Relaxed structures: R-3 La4Ti3O12(10-14) on F-43m ZnSe(100)

1 cell of La4Ti3O12(10-14) on 4 of ZnSe(100), with [1-210] along [001]; the film is strained by +4.5% and +1.7% in the plane and −1.9% along its normal. The learned potential PET-MAD placed the film on the substrate, for up to three pairs of terminations. DFT then relaxed up to 6 Å on each side of the interface, with the rest of the substrate held and the rest of the film rigid, and the same atoms of each slab alone.

The interface (20 La, 60 O, 28 Se, 15 Ti and 28 Zn atoms), relaxed in r2SCAN+rVV10:
151
Lattice="3.9914 3.9914 0 -7.9828 7.9828 0 0 0 51.84" pbc="T T F"
Zn 1.99 2.002 6.659
Zn -2.001 5.994 6.659
Se -0.246 1.996 6.783
Se -4.238 5.988 6.783
Se 0.238 5.988 6.778
Se -3.754 9.979 6.778
Zn -0.005 3.993 8.246
Zn 3.988 3.991 8.245
Zn -3.996 7.985 8.246
Zn -0.004 7.982 8.245
Se -2 4.002 9.675
Se 1.991 3.98 9.674
Se -5.991 7.994 9.675
Se -2.001 7.972 9.674
Zn -1.996 1.996 11.086
Zn 1.996 1.996 11.086
Zn -5.987 5.987 11.086
Zn -1.996 5.987 11.086
Se 0 1.996 12.497
Se -3.991 5.987 12.497
Se 0 5.987 12.497
Se -3.991 9.979 12.497
Zn 0 0 13.908
Zn -3.991 3.991 13.908
Zn 0 3.991 13.908
Zn -3.991 7.983 13.908
Se -1.996 3.991 15.319
Se 1.996 3.991 15.319
Se -5.987 7.983 15.319
Se -1.996 7.983 15.319
Zn -1.996 1.996 16.731
Zn 1.996 1.996 16.731
Zn -5.987 5.987 16.731
Zn -1.996 5.987 16.731
Se 0 1.996 18.142
Se -3.991 5.987 18.142
Se 0 5.987 18.142
Se -3.991 9.979 18.142
Zn 0.089 4 19.53
Zn -7.916 7.974 19.574
Zn -4.081 7.985 19.551
Zn -0.034 7.978 19.556
Se -1.945 4.032 20.841
Se -2.087 8.044 20.922
Se 2.065 3.887 20.977
Se -5.985 7.92 21.095
Zn -1.817 2.008 22.182
Zn -2.176 6.014 22.252
Zn -5.901 9.922 22.534
Zn -2.086 9.865 22.552
Se 0.022 6.332 23.265
Se -0.006 1.863 23.847
Se -3.993 5.749 23.886
Zn 0.284 4.202 24.106
Se -4.005 9.989 24.156
Zn -4.536 7.791 24.893
O 1.615 4.353 25.626
O -1.027 4.521 25.703
La -2.985 3.353 25.951
O -5.554 7.583 26.53
Ti 0.24 3.713 26.749
La 3.493 4.349 26.992
O 1.395 2.06 27.387
O -1.25 2.611 27.44
O -3.299 5.152 27.435
O -0.894 6.959 27.83
Ti -5.139 8.81 27.833
O 0.845 4.632 28.17
La -1.657 9.433 28.209
O -3.481 7.798 28.425
O -4.031 10.346 28.352
Ti -2.329 6.102 28.656
O -6.012 8.029 29.215
La 0.971 6.723 29.447
O -0.606 0.845 29.464
O -1.541 4.638 29.61
La 0.7 2.92 29.78
O -4.067 5.486 29.96
Ti -3.771 11.449 30.296
O -1.692 7.192 30.413
La -4.294 8.011 30.928
O -2.583 9.764 30.908
O -5.2 10.553 31.071
O 0.906 5.01 31.185
Ti -1.015 8.661 31.451
O -0.804 2.743 31.7
O -6.927 8.345 31.744
O -3.445 3.569 32
La -1.608 5.247 32.012
O -4.227 6.163 32.505
Ti 1.783 5.859 32.599
O -2.009 7.922 32.973
La 1.182 2.477 33.205
O -4.559 8.779 33.287
O 2.639 4.439 33.413
La -3.101 10.74 33.492
O 0.09 5.3 33.728
Ti -3.701 7.359 34.098
O -1.677 3.064 34.196
O -2.462 5.657 34.706
La -0.317 7.972 34.682
O -5.106 6.484 35
O -6.964 8.864 34.958
Ti -0.903 4.558 35.245
O -2.824 8.234 35.538
O -4.684 10.614 35.494
O 0.658 3.457 35.794
La 2.496 5.135 35.807
O -0.123 6.051 36.3
Ti -6.088 9.738 36.394
O -1.897 3.819 36.767
La -2.698 10.348 37
O -4.447 4.676 37.081
O -5.232 8.318 37.208
La -2.989 6.637 37.286
O 0.202 1.197 37.522
Ti 0.402 7.247 37.892
O 2.427 2.952 37.99
La -0.205 3.869 38.476
O 1.641 5.545 38.5
O -1.003 6.372 38.794
O -2.861 8.752 38.752
Ti 3.2 4.446 39.04
O -2.712 4.13 39.332
O -4.572 6.511 39.288
La -5.44 9.033 39.535
O -7.23 7.384 39.56
O -0.198 2.006 40.066
Ti -1.958 9.606 40.191
O 2.197 3.761 40.565
La -2.444 6.034 40.848
La 1.369 6.319 40.937
O -0.333 4.594 40.988
O -1.147 8.212 41.036
O -3.76 9.193 41.154
Ti 0.603 3.069 41.906
O -5.71 6.828 41.934
O -6.269 9.413 42.051
La -4.017 11.638 42.223
Ti -4.512 8.395 42.608
O -0.858 2.147 42.661
O -2.803 4.275 42.75
O -3.178 7.133 42.856
O 1.436 4.048 43.153
La -1.365 8.815 43.45
O -3.872 9.657 43.721
O -0.77 6.503 43.978
Ti -2.23 5.301 44.244
La 1.429 6.153 44.388
O -3.822 5.513 45
O -1.494 3.953 45.178

The strained slab of R-3 La4Ti3O12(10-14) alone (20 La, 60 O and 15 Ti atoms), relaxed in r2SCAN+rVV10:
95
Lattice="3.9914 3.9914 0 -7.9828 7.9828 0 0 0 33.6" pbc="T T F"
O -0.672 4.054 6.857
O 2.033 4.705 7.18
La -2.488 3.018 7.589
Ti 0.666 3.707 8.028
O -5.878 7.366 8.376
O 1.821 2.175 8.526
La -0.269 0.271 8.755
O -3.142 4.897 8.987
O -0.786 2.644 9.068
Ti -5.102 8.691 9.337
O -0.952 6.889 9.404
O 0.946 4.738 9.538
La -1.645 9.303 9.791
O -3.56 7.671 9.91
Ti -2.326 5.975 10.209
O -3.942 10.29 10.156
O -6.09 8.396 10.803
La 0.911 6.707 11.028
O -0.705 0.818 11.081
La 0.632 2.986 11.238
O -1.475 4.568 11.184
O -4.02 5.419 11.496
Ti -3.825 11.422 11.892
O -1.673 7.176 11.956
La -4.358 8.058 12.492
O -2.538 9.762 12.488
O 0.889 5.006 12.735
O -5.212 10.561 12.723
Ti -1.002 8.644 13.016
O -0.791 2.725 13.265
O -6.914 8.328 13.309
O -3.432 3.551 13.565
La -1.594 5.229 13.577
O -4.213 6.145 14.07
Ti 1.796 5.841 14.164
O -1.996 7.904 14.538
La 1.195 2.459 14.77
O -4.545 8.761 14.852
O 2.652 4.421 14.978
La -3.087 10.723 15.057
O 0.104 5.282 15.293
Ti -3.688 7.342 15.663
O -1.663 3.046 15.761
La -0.303 7.955 16.247
O -2.449 5.64 16.271
O -6.951 8.846 16.523
O -5.092 6.466 16.565
Ti -0.89 4.54 16.81
O -2.81 8.216 17.103
O -4.67 10.596 17.059
O 0.671 3.439 17.359
La 2.509 5.117 17.372
O -0.11 6.033 17.865
Ti -6.074 9.72 17.959
O -1.884 3.801 18.332
O -4.433 4.658 18.646
La -2.684 10.33 18.565
O -5.219 8.301 18.773
La -2.975 6.619 18.851
O 0.216 1.179 19.087
Ti 0.416 7.23 19.457
O 2.44 2.934 19.555
La -0.191 3.851 20.041
O 1.655 5.528 20.065
O -2.847 8.735 20.317
O -0.989 6.354 20.359
Ti 3.214 4.428 20.605
O -2.698 4.113 20.897
O -4.558 6.493 20.853
O -7.216 7.367 21.125
La -5.426 9.015 21.1
O -0.185 1.988 21.631
Ti -1.944 9.589 21.756
O 2.21 3.744 22.13
La -2.431 6.016 22.413
La 1.383 6.302 22.502
O -0.319 4.576 22.553
O -1.134 8.194 22.601
O -3.747 9.176 22.719
Ti 0.617 3.051 23.471
O -5.696 6.81 23.499
O -6.255 9.395 23.616
La -4.004 11.621 23.788
O -0.845 2.13 24.226
Ti -4.499 8.377 24.173
O -2.79 4.257 24.315
O -3.165 7.116 24.421
O 1.45 4.03 24.718
La -1.351 8.798 25.015
O -3.859 9.64 25.287
O -0.756 6.486 25.543
Ti -2.217 5.284 25.809
La 1.442 6.136 25.953
O -3.808 5.495 26.565
O -1.48 3.935 26.743

The interface (20 La, 60 O, 28 Se, 15 Ti and 28 Zn atoms), relaxed in r2SCAN+rVV10:
151
Lattice="3.9914 3.9914 0 -7.9828 7.9828 0 0 0 51.84" pbc="T T F"
Zn 1.99 2.002 6.577
Zn -2.001 5.994 6.577
Se -0.246 1.996 6.7
Se -4.238 5.988 6.7
Se 0.238 5.988 6.696
Se -3.754 9.979 6.696
Zn -0.005 3.993 8.163
Zn 3.988 3.991 8.163
Zn -3.996 7.985 8.163
Zn -0.004 7.982 8.163
Se -2 4.002 9.592
Se 1.991 3.98 9.591
Se -5.991 7.994 9.592
Se -2.001 7.972 9.591
Zn -1.996 1.996 11.003
Zn 1.996 1.996 11.003
Zn -5.987 5.987 11.003
Zn -1.996 5.987 11.003
Se 0 1.996 12.415
Se -3.991 5.987 12.415
Se 0 5.987 12.415
Se -3.991 9.979 12.415
Zn 0 0 13.826
Zn -3.991 3.991 13.826
Zn 0 3.991 13.826
Zn -3.991 7.983 13.826
Se -1.996 3.991 15.237
Se 1.996 3.991 15.237
Se -5.987 7.983 15.237
Se -1.996 7.983 15.237
Zn -1.996 1.996 16.648
Zn 1.996 1.996 16.648
Zn -5.987 5.987 16.648
Zn -1.996 5.987 16.648
Se 0 1.996 18.059
Se -3.991 5.987 18.059
Se 0 5.987 18.059
Se -3.991 9.979 18.059
Zn -0.007 3.982 19.449
Zn -7.96 7.99 19.478
Zn -3.976 7.979 19.467
Zn -0.017 7.99 19.47
Se -1.998 3.981 20.84
Se 1.983 4.051 20.84
Se -5.954 7.981 20.895
Se -2.002 7.958 20.901
Zn 2.024 2.072 22.218
Zn -1.91 5.921 22.304
Zn -5.936 5.967 22.314
Zn 1.834 6.02 22.299
Se -0.048 1.968 23.522
Se -3.902 5.645 23.694
Se -3.989 10.21 23.753
Se -0.051 6.158 23.872
Zn -4.004 7.923 24.132
Zn -0.035 4.008 24.783
O -4.824 7.596 25.863
La -6.602 9.045 26.03
O 0.273 3.476 26.575
O -2.358 5.057 26.822
Ti -3.918 6.232 26.776
O 1.694 6.118 26.988
La -0.632 6.835 27.381
O -7.675 7.937 27.611
O -5.076 5.225 27.651
Ti -1.355 3.421 27.779
O -3.251 7.233 28.119
O -5.559 9.631 28.064
La 1.854 4.097 28.417
O -0.189 2.345 28.873
O -0.368 5.122 28.873
Ti -6.833 8.686 29.145
O -2.6 3.4 29.289
La -3.411 9.312 29.451
O -5.856 7.213 29.738
O -1.186 7.557 29.77
La -3.688 5.589 29.96
O 3.593 3.908 30.141
Ti -0.266 6.209 30.529
O 1.811 1.812 30.662
La -0.899 2.863 31.111
O 1.109 4.526 31.073
O -3.513 7.756 31.346
O -1.609 5.303 31.414
Ti 2.586 3.37 31.674
O -5.186 5.435 31.922
O 0.665 7.046 31.966
La -5.99 7.939 32.235
O -3.836 10.252 32.222
O -0.626 0.872 32.728
Ti -2.599 8.55 32.822
O 1.592 2.631 33.195
La -3.2 5.169 33.428
O -0.958 3.488 33.51
O -1.743 7.131 33.636
La 0.5 5.449 33.715
O -4.292 7.992 33.951
Ti -0.1 2.068 34.321
O -2.067 9.747 34.419
O -6.844 8.349 34.928
La -4.699 10.664 34.905
O -3.363 3.573 35.18
O 2.486 5.184 35.223
Ti -5.285 7.25 35.468
O -1.083 5.323 35.717
O 0.777 2.943 35.761
O -3.724 6.149 36.017
La -1.886 7.827 36.029
O -4.505 8.743 36.523
Ti -2.487 4.447 36.617
O -6.279 6.511 36.99
La 0.903 5.057 37.222
O 3.146 3.376 37.304
O -1.631 3.027 37.431
La 0.612 1.346 37.509
O -0.188 7.88 37.745
Ti -3.98 9.939 38.115
O -1.955 5.644 38.213
La -4.587 6.561 38.699
O -2.741 8.237 38.723
O 0.74 3.461 38.975
O -5.385 9.064 39.017
Ti -1.182 7.138 39.262
O -0.971 1.22 39.511
O -3.103 10.814 39.555
La -1.672 3.667 39.868
O 0.387 6.027 39.863
O -4.469 4.69 40.29
Ti 1.63 4.339 40.41
O -2.154 6.463 40.75
La -6.866 8.762 40.901
O -4.702 7.251 41.138
O 2.477 2.917 41.166
Ti -3.736 5.749 41.737
O 0.075 3.807 41.782
La -3.136 9.033 41.777
O -2.541 4.124 42.078
O 2.154 5.483 42.084
La -0.351 6.283 42.458
O -7.287 7.288 42.822
O -0.912 8.869 43.009
O -2.865 6.671 43.225
O -5.089 9.196 43.207
Ti -1.235 3.106 43.31
La 2.181 3.523 43.393
O 0.311 1.89 44.01
Ti -6.364 8.259 44.104
O -0.951 4.694 44.194
O -2.796 2.866 44.317
La -3.348 5.153 44.704
O -5.67 7.232 45.277

The strained slab of R-3 La4Ti3O12(10-14) alone (20 La, 60 O and 15 Ti atoms), relaxed in r2SCAN+rVV10:
95
Lattice="3.9914 3.9914 0 -7.9828 7.9828 0 0 0 33.6" pbc="T T F"
O -4.794 7.49 6.98
La -6.354 9.084 7.408
O 0.345 3.323 7.997
O -2.388 5.316 7.974
Ti -3.936 6.369 8.143
O 1.647 6.21 8.237
La -0.646 6.905 8.774
O -7.565 7.965 8.829
Ti -1.19 3.385 9.002
O -5.037 5.268 9.059
O -5.521 9.662 9.413
O -3.292 7.361 9.497
La 1.915 4.23 9.705
O -0.354 2.156 10.207
O -0.43 5.019 10.161
Ti -6.827 8.698 10.481
O -2.697 3.333 10.627
La -3.352 9.347 10.834
O -5.816 7.267 11.083
O -1.235 7.516 11.123
La -3.635 5.601 11.281
O 3.613 3.752 11.398
Ti -0.208 6.23 11.829
O 1.701 1.822 11.993
O 1.175 4.564 12.34
La -0.911 2.918 12.406
O -1.558 5.292 12.745
O -3.505 7.749 12.694
Ti 2.595 3.379 12.989
O -5.176 5.444 13.237
O 0.675 7.055 13.281
O -3.826 10.261 13.537
La -5.98 7.947 13.55
O -0.616 0.881 14.043
Ti -2.589 8.559 14.137
O 1.601 2.64 14.51
La -3.19 5.178 14.743
O -0.948 3.497 14.825
La 0.51 5.458 15.03
O -1.734 7.14 14.951
O -4.282 8.001 15.265
Ti -0.091 2.077 15.636
O -2.058 9.756 15.733
O -6.835 8.358 16.243
La -4.689 10.673 16.22
O -3.353 3.582 16.495
O 2.496 5.193 16.538
Ti -5.276 7.259 16.783
O -1.073 5.332 17.032
O 0.787 2.952 17.076
O -3.714 6.158 17.332
La -1.877 7.836 17.344
O -4.495 8.752 17.837
Ti -2.477 4.456 17.931
O -6.269 6.519 18.305
La 0.913 5.066 18.537
O 3.155 3.385 18.619
O -1.622 3.036 18.745
La 0.622 1.355 18.824
O -0.178 7.889 19.06
Ti -3.97 9.948 19.43
O -1.946 5.653 19.528
La -4.577 6.57 20.014
O -2.731 8.246 20.038
O 0.75 3.47 20.29
O -5.375 9.073 20.332
Ti -1.172 7.147 20.577
O -0.961 1.229 20.826
O -3.093 10.823 20.87
La -1.662 3.676 21.183
O 0.397 6.036 21.178
O -4.459 4.699 21.605
Ti 1.64 4.348 21.724
O -2.144 6.472 22.065
La -6.856 8.771 22.216
O 2.487 2.926 22.481
O -4.693 7.26 22.452
O 0.084 3.816 23.097
Ti -3.726 5.758 23.052
La -3.126 9.042 23.092
O -2.531 4.133 23.393
O 2.164 5.492 23.399
La -0.342 6.292 23.773
O -7.278 7.297 24.136
O -0.902 8.878 24.324
O -2.855 6.68 24.54
O -5.079 9.205 24.522
Ti -1.226 3.115 24.625
La 2.191 3.532 24.708
O 0.321 1.899 25.325
Ti -6.354 8.268 25.418
O -0.942 4.704 25.509
O -2.786 2.875 25.631
La -3.338 5.162 26.019
O -5.66 7.241 26.592

The interface (20 La, 60 O, 28 Se, 15 Ti and 28 Zn atoms), relaxed in r2SCAN+rVV10:
151
Lattice="3.9914 3.9914 0 -7.9828 7.9828 0 0 0 53.76" pbc="T T F"
Se -0.01 1.993 6.881
Se -4.001 5.985 6.881
Zn -0.003 0.492 8.606
Zn 0 3.499 8.603
Zn -3.995 4.484 8.606
Zn -3.992 7.491 8.603
Se -1.997 3.993 9.924
Se 1.991 3.994 9.927
Se -5.989 7.984 9.924
Se -2.001 7.985 9.927
Zn -1.974 5.989 11.354
Zn 1.976 5.99 11.355
Zn -5.965 9.981 11.354
Zn -2.016 9.982 11.355
Se 0 1.996 12.76
Se -3.991 5.987 12.76
Se 0 5.987 12.76
Se -3.991 9.979 12.76
Zn 0 0 14.171
Zn -3.991 3.991 14.171
Zn 0 3.991 14.171
Zn -3.991 7.983 14.171
Se -1.996 3.991 15.583
Se 1.996 3.991 15.583
Se -5.987 7.983 15.583
Se -1.996 7.983 15.583
Zn -1.996 1.996 16.994
Zn 1.996 1.996 16.994
Zn -5.987 5.987 16.994
Zn -1.996 5.987 16.994
Se 0 1.996 18.405
Se -3.991 5.987 18.405
Se 0 5.987 18.405
Se -3.991 9.979 18.405
Zn 0 0 19.816
Zn -3.991 3.991 19.816
Zn 0 3.991 19.816
Zn -3.991 7.983 19.816
Se -1.962 3.938 21.221
Se -6.003 8.042 21.239
Se -2.019 7.963 21.169
Se 2.004 3.984 21.271
Zn -2.15 9.96 22.535
Zn -1.978 5.975 22.552
Zn -1.888 1.967 22.701
Zn 2.017 2.039 22.767
Se -4.063 5.807 23.82
Se 0.027 6.128 23.953
Se -3.949 10.11 24.153
Se 0.064 1.897 24.304
Zn -4.588 7.918 24.645
Zn -0.494 4.073 24.989
Zn -0.133 8.005 25.551
Se -2.067 4.517 26.612
Se -5.717 7.801 26.697
Zn 0.65 1.59 26.863
O -1.327 7.826 27.057
La -3.055 9.219 27.617
O -0.667 1.089 28.229
O 1.468 2.731 28.25
Ti -0.632 6.729 28.486
O 0.498 5.277 28.716
La -1.188 3.449 29.21
Ti 2.151 4.137 29.29
O -4.184 8.431 29.419
O -1.941 6.112 29.473
O -6.006 6.07 29.571
O -3.776 3.814 29.702
La -6.572 8.797 30.017
O -4.471 11.166 30.22
O 2.336 5.573 30.708
O 0.789 3.093 30.846
Ti -3.3 9.401 30.775
La -3.857 5.998 30.98
O -1.533 4.269 31.425
O -2.434 7.952 31.504
La -0.11 6.32 31.649
O -4.984 8.98 31.832
Ti -0.72 2.827 32.236
O -6.551 6.609 32.192
La 2.597 3.521 32.687
O 0.456 1.15 32.798
O -3.987 4.462 32.957
O 1.855 6.026 33.185
Ti -5.891 8.075 33.307
O 0.171 3.768 33.6
O -1.689 6.149 33.556
O -4.33 6.974 33.856
La -2.492 8.652 33.868
O -5.111 9.568 34.362
Ti -3.093 5.273 34.456
O -6.885 7.336 34.829
O 2.54 4.202 35.143
La 0.298 5.882 35.062
La 0.007 2.172 35.348
O -2.237 3.853 35.269
O -0.794 8.706 35.584
Ti -4.586 10.765 35.954
O -2.561 6.469 36.052
La -5.193 7.387 36.538
O -3.347 9.063 36.562
O 0.134 4.287 36.814
O -5.99 9.889 36.856
Ti -1.788 7.964 37.102
O -1.577 2.045 37.35
O -3.708 11.639 37.394
La -2.38 4.549 37.663
O -0.226 6.862 37.65
Ti 1.01 5.161 38.25
O -4.999 5.465 38.156
O -2.782 7.224 38.623
La 0.409 1.779 38.856
O -5.331 8.081 38.937
O 1.866 3.741 39.064
La -3.873 10.043 39.142
O -0.682 4.602 39.378
Ti -4.474 6.661 39.748
O 1.542 6.357 39.846
La -1.089 7.275 40.332
O -3.235 4.96 40.356
O -7.737 8.166 40.608
O -1.887 9.777 40.651
Ti -1.676 3.86 40.896
O -5.456 9.916 41.144
O -3.596 7.536 41.188
O -0.107 2.749 41.496
La 1.826 4.38 41.502
O -0.971 5.403 41.924
Ti -6.847 9.044 42.043
O -2.648 3.186 42.384
La -3.368 9.476 42.534
O -5.999 7.623 42.799
O -1.205 7.964 42.771
O -0.419 0.529 43.415
La -3.63 5.755 43.41
Ti -0.238 6.462 43.37
O 1.66 2.205 43.718
O 0.957 4.838 43.712
La -0.845 3.006 44.091
O -3.79 8.002 44.455
O -1.406 5.591 44.642
O -5.583 5.919 44.84
O -3.358 3.393 44.859
Ti 2.262 3.82 44.943
La -6.296 8.228 45.026
O -4.174 10.586 45.644
Ti -2.866 8.973 45.737
O 2.546 5.408 45.827
O 0.701 3.579 45.95
La 0.15 5.867 46.337
O -2.172 7.946 46.911
